Relaxed structures: Cmcm Zr3AlN(021) on Fm-3m TiC(100)

2 cells of Zr3AlN(021) on 8 of TiC(100), with [100] along [01-3]; the film is strained by +3.8% and +0.5% in the plane and −1.2% along its normal. The learned potential PET-MAD placed the film on the substrate, for up to three pairs of terminations. DFT then relaxed up to 6 Å on each side of the interface, with the rest of the substrate held and the rest of the film rigid, and the same atoms of each slab alone.

The interface (12 Al, 48 C, 12 N, 48 Ti and 36 Zr atoms), relaxed in r2SCAN+rVV10:
156
Lattice="3.0589 6.1178 0 -9.1767 6.1178 0 0 0 40.32" pbc="T T F"
C -0.001 0 7.227
C -3.06 3.059 7.227
C -0.001 3.059 7.227
C -6.119 6.118 7.227
C -3.06 6.118 7.227
C -0.001 6.118 7.227
C -6.119 9.177 7.227
C -3.06 9.177 7.227
Ti -1.531 1.53 7.328
Ti -4.59 4.589 7.328
Ti -1.531 4.589 7.328
Ti 1.528 4.589 7.328
Ti -7.649 7.648 7.328
Ti -4.59 7.648 7.328
Ti -1.531 7.648 7.328
Ti -4.59 10.707 7.328
Ti -0.001 0.002 9.417
C -1.531 1.529 9.4
Ti -3.06 3.061 9.417
Ti -0.001 3.061 9.417
C -4.59 4.588 9.4
C -1.531 4.588 9.4
C 1.528 4.588 9.4
Ti -6.119 6.12 9.417
Ti -3.06 6.12 9.417
Ti -0.001 6.12 9.417
C -7.649 7.647 9.4
C -4.59 7.647 9.4
C -1.531 7.647 9.4
Ti -6.119 9.179 9.417
Ti -3.06 9.179 9.417
C -4.59 10.706 9.4
Ti -1.53 1.532 11.561
C -3.059 3.058 11.553
C 0 3.058 11.553
Ti -4.589 4.591 11.561
Ti -1.53 4.591 11.561
Ti 1.528 4.591 11.561
C -6.118 6.117 11.553
C -3.059 6.117 11.553
C 0 6.117 11.553
C 3.058 6.117 11.553
Ti -7.648 7.649 11.561
Ti -4.589 7.649 11.561
Ti -1.53 7.65 11.561
C -6.118 9.176 11.553
C -3.059 9.176 11.553
Ti -4.589 10.708 11.561
C -1.536 1.532 13.746
Ti -3.065 3.065 13.714
Ti -0.007 3.066 13.703
C -4.583 4.588 13.73
C -1.532 4.587 13.736
C 1.522 4.594 13.724
Ti -6.114 6.12 13.701
Ti -3.059 6.117 13.714
Ti -0.009 6.115 13.708
Ti 3.055 6.117 13.694
C -1.527 7.648 13.735
C -7.652 7.652 13.73
C -4.584 7.651 13.723
Ti -6.117 9.184 13.699
Ti -3.056 9.179 13.705
C -4.591 10.713 13.709
Ti -1.541 1.527 15.824
Ti 1.516 4.593 15.84
Ti -7.654 7.659 15.813
Ti -4.585 7.658 15.835
Ti -4.582 10.721 15.816
C -0.013 0.021 15.892
C -3.059 3.042 15.945
C -0.008 3.049 15.909
Ti -4.582 4.591 15.854
Ti -1.543 4.573 15.871
C -6.112 6.134 15.867
C -3.056 6.124 15.906
C -0.008 6.126 15.924
Ti -1.526 7.651 15.856
C -6.131 9.186 15.863
C -3.052 9.181 15.876
Ti -6.113 6.132 17.89
Ti -3.073 6.119 17.948
Ti -6.121 9.243 17.884
Ti -3.073 9.21 17.91
Ti -6.121 12.22 17.919
Ti -3.078 3.05 18.037
Ti 0.009 3.071 17.966
Ti -0.035 6.071 17.976
C -4.58 10.736 17.993
C -1.537 4.561 18.085
C 1.526 4.597 18.099
C -4.588 7.68 18.143
C -4.579 4.606 18.158
C -1.567 7.646 18.216
C -7.623 7.662 18.359
C -1.507 1.496 18.451
Al -1.354 4.317 20.101
Zr -5.645 7.787 20.222
Zr -4.319 10.8 20.185
Al 0.434 7.299 20.302
Zr 1.675 4.481 20.44
Zr -4.319 4.973 20.448
Zr -2.376 7.948 20.399
Zr 0.235 1.449 20.486
N -7.315 8.63 21.603
N -5.813 11.678 21.621
Zr -2.826 2.869 22.485
Zr -1.217 5.904 22.481
Al -5.685 3.909 22.68
Zr -7.052 6.561 22.657
Al -4.072 7.077 22.665
Zr -5.597 9.655 22.653
Zr 0.353 3.187 23.179
Zr 1.911 6.302 23.157
N -1.645 4.148 23.914
N -0.112 7.206 23.927
Zr -3.681 5.042 24.675
Zr -2.137 8.078 24.718
Al -8.385 7.228 25.106
Al -6.856 10.287 25.106
Zr -1.985 2.375 25.348
Zr -6.966 4.689 25.331
Zr -0.456 5.434 25.348
Zr -5.437 7.748 25.331
N -5.184 5.744 26.336
N -3.654 8.803 26.336
Zr 0.793 2.991 27.315
Zr -4.93 3.74 27.336
Zr 2.322 6.05 27.315
Zr -3.4 6.799 27.336
Al -1.985 4.257 27.556
Al -0.455 7.316 27.556
Zr -6.695 6.452 27.959
Zr -5.166 9.511 27.959
N 0.475 1.239 28.726
N 2.004 4.298 28.726
Zr -1.54 2.167 29.469
Zr -0.011 5.226 29.469
Al -6.254 4.373 29.911
Al -4.724 7.432 29.911
Zr -3.325 4.885 30.113
Zr -1.796 7.944 30.113
Zr -7.519 8.676 30.145
Zr -5.99 11.735 30.145
N -3.031 2.861 31.077
N -1.502 5.92 31.077
Zr -1.263 3.922 32.053
Zr 0.267 6.981 32.053
Zr -6.17 6.268 32.282
Zr -4.641 9.327 32.282
Al 0.11 1.369 32.355
Al 1.64 4.428 32.355
Zr -4.467 3.545 32.729
Zr -2.938 6.604 32.729
N -6.275 4.416 33.143
N -4.746 7.475 33.143

The strained slab of Cmcm Zr3AlN(021) alone (12 Al, 12 N and 36 Zr atoms), relaxed in r2SCAN+rVV10:
60
Lattice="3.0589 6.1178 0 -9.1767 6.1178 0 0 0 26.88" pbc="T T F"
Zr -5.71 7.873 6.903
Zr -4.18 10.932 6.903
Al -1.16 3.979 7.135
Al 0.369 7.038 7.135
Zr 0.22 1.43 7.4
Zr 1.749 4.489 7.4
Zr -4.094 5.22 7.43
Zr -2.565 8.279 7.43
N -7.234 8.615 8.391
N -5.704 11.674 8.391
Zr -2.873 2.85 9.291
Zr -1.344 5.909 9.291
Zr -7.013 6.618 9.45
Zr -5.484 9.677 9.45
Al -5.626 4.077 9.535
Al -4.096 7.136 9.535
Zr 0.376 3.228 9.964
Zr 1.905 6.287 9.964
N -1.645 4.15 10.738
N -0.115 7.209 10.738
Zr -3.676 5.069 11.497
Zr -2.147 8.128 11.497
Al -8.382 7.26 11.916
Al -6.852 10.319 11.916
Zr -6.963 4.72 12.141
Zr -5.433 7.779 12.141
Zr -1.982 2.406 12.159
Zr -0.452 5.465 12.159
N -5.18 5.776 13.147
N -3.651 8.834 13.147
Zr 0.796 3.023 14.126
Zr -4.926 3.772 14.147
Zr 2.326 6.082 14.126
Zr -3.397 6.831 14.147
Al -1.981 4.289 14.367
Al -0.452 7.347 14.367
Zr -6.692 6.484 14.77
Zr -5.162 9.543 14.77
N 0.478 1.27 15.537
N 2.008 4.329 15.537
Zr -1.537 2.198 16.28
Zr -0.007 5.257 16.28
Al -6.25 4.405 16.722
Al -4.721 7.464 16.722
Zr -3.322 4.917 16.924
Zr -1.792 7.976 16.924
Zr -7.516 8.707 16.956
Zr -5.987 11.766 16.956
N -3.028 2.892 17.888
N -1.499 5.951 17.888
Zr -1.259 3.953 18.864
Zr 0.27 7.012 18.864
Zr -6.167 6.299 19.093
Zr -4.637 9.358 19.093
Al 0.114 1.4 19.166
Al 1.643 4.459 19.166
Zr -4.464 3.577 19.54
Zr -2.934 6.635 19.54
N -6.272 4.447 19.954
N -4.742 7.506 19.954

The interface (12 Al, 48 C, 12 N, 48 Ti and 36 Zr atoms), relaxed in r2SCAN+rVV10:
156
Lattice="3.0589 6.1178 0 -9.1767 6.1178 0 0 0 38.4" pbc="T T F"
C -0.001 0 6.59
C -3.06 3.059 6.59
C -0.001 3.059 6.59
C -6.119 6.118 6.59
C -3.06 6.118 6.59
C -0.001 6.118 6.59
C -6.119 9.177 6.59
C -3.06 9.177 6.59
Ti -1.531 1.53 6.691
Ti -4.59 4.589 6.691
Ti -1.531 4.589 6.691
Ti 1.528 4.589 6.691
Ti -7.649 7.648 6.691
Ti -4.59 7.648 6.691
Ti -1.531 7.648 6.691
Ti -4.59 10.707 6.691
Ti -0.001 0.002 8.78
C -1.531 1.529 8.764
Ti -3.06 3.061 8.78
Ti -0.001 3.061 8.78
C -4.59 4.588 8.764
C -1.531 4.588 8.764
C 1.528 4.588 8.764
Ti -6.119 6.12 8.78
Ti -3.06 6.12 8.78
Ti -0.001 6.12 8.78
C -7.649 7.647 8.764
C -4.59 7.647 8.764
C -1.531 7.647 8.764
Ti -6.119 9.179 8.78
Ti -3.06 9.179 8.78
C -4.59 10.706 8.764
Ti -1.53 1.532 10.925
C -3.059 3.058 10.917
C 0 3.058 10.917
Ti -4.589 4.591 10.925
Ti -1.53 4.591 10.925
Ti 1.528 4.591 10.925
C -6.118 6.117 10.917
C -3.059 6.117 10.917
C 0 6.117 10.917
C 3.058 6.117 10.917
Ti -7.648 7.649 10.925
Ti -4.589 7.649 10.925
Ti -1.53 7.65 10.925
C -6.118 9.176 10.917
C -3.059 9.176 10.917
Ti -4.589 10.708 10.925
C -1.531 1.532 13.087
Ti -3.057 3.057 13.088
Ti -0.01 3.067 13.075
C -4.588 4.585 13.089
C -1.53 4.588 13.091
C 1.529 4.597 13.088
Ti -6.112 6.111 13.06
Ti -3.056 6.114 13.079
Ti -0.001 6.121 13.085
Ti 3.048 6.121 13.07
C -4.586 7.644 13.084
C -1.53 7.646 13.096
C -7.647 7.651 13.094
Ti -6.12 9.179 13.067
Ti -3.053 9.171 13.068
C -4.59 10.705 13.082
Ti -1.544 1.54 15.239
C 0.008 3.058 15.25
Ti -4.572 4.56 15.218
Ti -1.537 4.592 15.237
Ti 1.526 4.608 15.216
C -6.128 6.106 15.227
Ti -4.588 7.647 15.197
Ti -1.517 7.646 15.23
Ti -7.653 7.654 15.174
C -6.123 9.182 15.237
Ti -4.59 10.699 15.181
C -3.064 3.052 15.268
C -9.169 6.126 15.272
C -3.059 6.113 15.267
C -0.004 6.128 15.271
C -3.06 9.166 15.257
Ti -6.117 6.068 17.221
Ti 0.015 3.081 17.292
Ti -9.146 6.127 17.331
Ti -3.082 6.125 17.323
Ti -6.14 9.2 17.275
Ti -3.077 9.151 17.313
C -1.515 1.525 17.435
Ti -3.08 3.059 17.445
C -1.508 4.587 17.447
C 1.559 4.603 17.428
Ti -0.011 6.122 17.386
C -4.619 7.643 17.443
C -4.591 4.584 17.469
C -1.585 7.632 17.526
C -4.59 10.707 17.462
C -7.578 7.666 17.622
Al 1.672 4.805 19.489
Al 1.113 2.232 19.635
N -3.096 2.998 19.642
Zr -5.388 7.449 19.585
Zr -1.611 1.519 19.659
Zr -1.289 4.459 19.698
N 0.103 6.081 19.691
Zr -4.282 10.458 19.69
Zr -4.371 4.662 19.768
Zr -1.735 7.585 19.842
N -5.989 5.615 21.03
N -4.362 8.631 21.05
Zr -7.925 6.473 21.792
Zr -6.409 9.491 21.827
Al -3.211 2.798 21.926
Al -2.057 5.506 22.182
Zr 0.916 6.047 22.291
Zr -0.382 2.978 22.408
Zr -4.664 6.836 22.384
Zr -3.12 9.866 22.366
N -0.301 0.979 23.397
N 1.311 4.116 23.409
Zr -3.417 4.372 24.359
Zr -1.887 7.43 24.359
Zr -7.61 8.18 24.38
Zr -6.081 11.238 24.38
Al -6.194 5.637 24.6
Al -4.665 8.696 24.6
Zr -1.728 1.715 25.003
Zr -0.199 4.774 25.003
N -3.742 2.63 25.773
N -2.212 5.689 25.773
Zr -4.224 6.605 26.541
Zr -2.695 9.664 26.541
Al 0.246 2.682 26.94
Al 1.775 5.741 26.94
Zr -2.531 3.946 27.182
Zr -7.512 6.26 27.165
Zr -1.001 7.005 27.182
Zr -5.983 9.319 27.165
N -5.74 7.314 28.159
N -4.211 10.373 28.159
Zr -1.316 1.521 29.102
Zr 0.214 4.58 29.102
Zr -5.486 5.313 29.245
Zr -3.957 8.372 29.245
Al -4.11 2.797 29.333
Al -2.581 5.856 29.333
Zr -7.275 8.028 29.758
Zr -5.745 11.087 29.758
N -0.07 2.818 30.54
N 1.46 5.877 30.54
Zr -2.093 3.748 31.185
Zr -0.564 6.807 31.185
Al -6.869 5.947 31.789
Zr -3.907 6.426 31.834
Al -5.339 9.006 31.789
Zr -2.378 9.485 31.834
Zr -0.47 1.12 31.871
Zr 1.059 4.179 31.871

The strained slab of Cmcm Zr3AlN(021) alone (12 Al, 12 N and 36 Zr atoms), relaxed in r2SCAN+rVV10:
60
Lattice="3.0589 6.1178 0 -9.1767 6.1178 0 0 0 25.92" pbc="T T F"
N -2.278 3.831 6.554
N -0.745 6.896 6.554
Zr -2.11 1.835 7.016
Zr -0.59 4.898 7.014
Zr -5.489 7.201 7.208
Zr -3.962 10.256 7.208
Al 0.963 2.323 7.288
Al 2.466 5.333 7.287
Zr -3.815 4.531 7.722
Zr -2.285 7.593 7.722
N -5.872 5.485 8.513
N -4.338 8.542 8.518
Zr -7.868 6.392 9.321
Zr -6.33 9.446 9.336
Al -3.392 2.457 9.688
Al -1.864 5.516 9.687
Zr -0.419 2.976 9.893
Zr 1.11 6.033 9.892
Zr -4.654 6.781 9.946
Zr -3.124 9.842 9.946
N -0.204 0.982 10.91
N 1.325 4.04 10.913
Zr -3.401 4.345 11.893
Zr -1.872 7.404 11.893
Zr -7.594 8.153 11.915
Zr -6.065 11.212 11.915
Al -6.178 5.611 12.135
Al -4.649 8.669 12.135
Zr -1.713 1.688 12.538
Zr -0.183 4.747 12.538
N -3.726 2.604 13.308
N -2.197 5.662 13.308
Zr -4.209 6.578 14.076
Zr -2.679 9.637 14.076
Al 0.262 2.655 14.474
Al 1.791 5.714 14.474
Zr -2.515 3.919 14.717
Zr -7.496 6.234 14.699
Zr -0.986 6.978 14.717
Zr -5.967 9.293 14.699
N -5.724 7.287 15.693
N -4.195 10.346 15.693
Zr -1.3 1.494 16.637
Zr 0.23 4.553 16.637
Zr -5.47 5.287 16.78
Zr -3.941 8.345 16.78
Al -4.095 2.77 16.868
Al -2.565 5.829 16.868
Zr -7.259 8.001 17.293
Zr -5.73 11.06 17.293
N -0.054 2.792 18.074
N 1.476 5.85 18.074
Zr -2.077 3.721 18.72
Zr -0.548 6.78 18.72
Al -6.853 5.92 19.324
Al -5.324 8.979 19.324
Zr -0.454 1.093 19.405
Zr 1.075 4.152 19.405
Zr -3.892 6.4 19.368
Zr -2.362 9.459 19.368

The interface (12 Al, 48 C, 12 N, 48 Ti and 36 Zr atoms), relaxed in r2SCAN+rVV10:
156
Lattice="3.0589 6.1178 0 -9.1767 6.1178 0 0 0 40.32" pbc="T T F"
C -0.001 0 7.449
C -3.06 3.059 7.449
C -0.001 3.059 7.449
C -6.119 6.118 7.449
C -3.06 6.118 7.449
C -0.001 6.118 7.449
C -6.119 9.177 7.449
C -3.06 9.177 7.449
Ti -1.531 1.53 7.549
Ti -4.59 4.589 7.549
Ti -1.531 4.589 7.549
Ti 1.528 4.589 7.549
Ti -7.649 7.648 7.549
Ti -4.59 7.648 7.549
Ti -1.531 7.648 7.549
Ti -4.59 10.707 7.549
Ti -0.001 0.002 9.638
C -1.531 1.529 9.622
Ti -3.06 3.061 9.638
Ti -0.001 3.061 9.638
C -4.59 4.588 9.622
C -1.531 4.588 9.622
C 1.528 4.588 9.622
Ti -6.119 6.12 9.638
Ti -3.06 6.12 9.638
Ti -0.001 6.12 9.638
C -7.649 7.647 9.622
C -4.59 7.647 9.622
C -1.531 7.647 9.622
Ti -6.119 9.179 9.638
Ti -3.06 9.179 9.638
C -4.59 10.706 9.622
Ti -1.53 1.532 11.783
C -3.059 3.058 11.775
C 0 3.058 11.775
Ti -4.589 4.591 11.783
Ti -1.53 4.591 11.783
Ti 1.528 4.591 11.783
C -6.118 6.117 11.775
C -3.059 6.117 11.775
C 0 6.117 11.775
C 3.058 6.117 11.775
Ti -7.648 7.649 11.783
Ti -4.589 7.649 11.783
Ti -1.53 7.65 11.783
C -6.118 9.176 11.775
C -3.059 9.176 11.775
Ti -4.589 10.708 11.783
Ti -3.071 3.064 13.927
Ti 0 3.066 13.918
C -1.536 4.594 13.949
C 1.527 4.591 13.929
Ti -9.173 6.115 13.918
Ti -6.12 6.116 13.939
Ti -3.064 6.122 13.938
Ti -0.01 6.117 13.926
C -1.538 7.646 13.95
C -7.646 7.652 13.934
Ti -6.116 9.18 13.938
Ti -3.063 9.174 13.94
C -4.587 10.709 13.948
C -1.534 1.533 13.95
C -4.591 4.582 13.962
C -4.588 7.646 13.955
Ti -1.545 1.542 16.022
Ti 1.526 4.598 16.049
C -0.002 0.019 16.077
C -3.057 3.055 16.13
C -0.02 3.073 16.099
Ti -4.596 4.593 16.086
Ti -1.543 4.585 16.062
C -6.118 6.119 16.118
C -3.077 6.102 16.142
C -0.012 6.128 16.114
Ti -4.608 7.636 16.087
Ti -1.538 7.637 16.084
Ti -7.638 7.662 16.054
C -6.116 9.173 16.107
C -3.062 9.175 16.133
Ti -4.576 10.704 16.081
Ti -0.006 0.042 18.07
Ti -0.017 3.117 18.138
Ti -3.045 3.038 18.198
C 1.554 4.615 18.196
Ti -3.079 6.076 18.21
Ti -0.03 6.117 18.183
C -7.705 7.691 18.231
Ti -3.054 9.148 18.175
Ti -6.115 9.192 18.203
Ti -6.169 6.142 18.253
C -1.564 7.628 18.285
C -4.588 10.72 18.342
C -4.582 4.532 18.419
C -1.513 4.604 18.396
C -4.601 7.63 18.371
C -1.524 1.518 18.526
Zr 1.973 4.861 20.34
Al -1.896 7.48 20.309
Al -4.098 4.106 20.43
N -6.432 6.38 20.372
Zr -8.003 7.813 20.444
N -6.209 9.188 20.535
Zr -4.849 7.598 20.612
Zr -4.117 10.677 20.625
Zr -1.022 4.538 20.826
Zr -2.203 1.521 20.853
N -0.558 2.496 21.948
N 0.819 5.567 22.017
Zr -2.119 8.831 22.839
Zr 1.254 3.465 22.938
Zr -3.573 5.693 22.862
Zr -0.326 0.405 22.965
Al -6.537 6.889 23.133
Al -4.96 10.135 23.263
Zr -2.012 3.108 23.612
Zr -0.497 6.191 23.599
N -4.071 4.022 24.291
N -2.535 7.102 24.277
Zr -6.07 4.933 25.085
Zr -4.54 7.992 25.085
Al -0.07 4.069 25.484
Al 1.459 7.128 25.484
Zr -2.847 5.334 25.726
Zr -7.828 7.648 25.709
Zr -1.317 8.393 25.726
Zr -6.299 10.707 25.709
N -7.575 5.644 26.714
N -6.045 8.703 26.714
Zr -1.598 2.891 27.693
Zr -0.069 5.95 27.693
Zr -5.792 6.699 27.715
Zr -4.262 9.758 27.715
Al -4.376 4.157 27.935
Al -2.846 7.216 27.935
Zr 0.107 0.221 28.38
Zr 1.637 3.28 28.38
N -0.396 4.2 29.105
N 1.133 7.259 29.105
Zr -2.411 5.124 29.88
Zr -0.882 8.183 29.88
Al -7.115 7.33 30.341
Al -5.585 10.389 30.341
Zr -5.734 4.786 30.408
Zr -4.204 7.845 30.408
Zr -0.709 2.439 30.552
Zr 0.82 5.498 30.552
N -3.971 5.851 31.433
N -2.442 8.91 31.433
Zr -8.649 6.193 32.447
Zr -7.12 9.252 32.447
Zr -3.793 3.881 32.469
Zr -2.264 6.94 32.469
Al -0.877 4.377 32.72
Al 0.653 7.436 32.72
Zr -5.504 6.59 32.922
Zr -3.975 9.649 32.922

The strained slab of Cmcm Zr3AlN(021) alone (12 Al, 12 N and 36 Zr atoms), relaxed in r2SCAN+rVV10:
60
Lattice="3.0589 6.1178 0 -9.1767 6.1178 0 0 0 26.88" pbc="T T F"
N -6.535 6.975 6.95
N -5.006 10.034 6.95
Zr 0.847 1.707 7.408
Zr 2.376 4.766 7.408
Al -3.711 3.882 7.695
Al -2.182 6.939 7.695
Zr -6.621 5.112 7.833
Zr -5.092 8.17 7.833
Zr -0.836 4.409 8.022
Zr 0.692 7.469 8.022
N -0.626 2.41 8.996
N 0.903 5.469 8.996
Zr -3.748 5.75 9.891
Zr -2.218 8.809 9.89
Zr -0.315 0.373 9.988
Zr 1.214 3.432 9.987
Al -6.561 7.006 10.175
Al -5.031 10.065 10.175
Zr -2.105 3.1 10.607
Zr -0.576 6.159 10.607
N -4.132 4.028 11.336
N -2.602 7.087 11.336
Zr -6.129 4.929 12.117
Zr -4.6 7.988 12.117
Al -0.129 4.065 12.515
Al 1.4 7.124 12.515
Zr -7.887 7.644 12.74
Zr -6.358 10.703 12.74
Zr -2.906 5.33 12.758
Zr -1.377 8.389 12.758
N -7.634 5.64 13.746
N -6.105 8.699 13.746
Zr -1.657 2.887 14.724
Zr -0.128 5.946 14.724
Zr -5.851 6.695 14.746
Zr -4.321 9.754 14.746
Al -4.435 4.153 14.966
Al -2.906 7.212 14.966
Zr 0.048 0.217 15.411
Zr 1.577 3.276 15.411
N -0.456 4.196 16.136
N 1.074 7.255 16.136
Zr -2.47 5.12 16.911
Zr -0.941 8.179 16.911
Zr -5.793 4.782 17.44
Al -7.174 7.326 17.372
Zr -4.264 7.841 17.44
Al -5.644 10.385 17.372
Zr -0.768 2.435 17.583
Zr 0.761 5.494 17.583
N -4.031 5.847 18.464
N -2.501 8.906 18.464
Zr -3.853 3.877 19.5
Zr -8.709 6.189 19.478
Zr -2.323 6.936 19.5
Zr -7.179 9.248 19.478
Al -0.936 4.373 19.752
Al 0.593 7.432 19.752
Zr -5.563 6.586 19.953
Zr -4.034 9.645 19.953
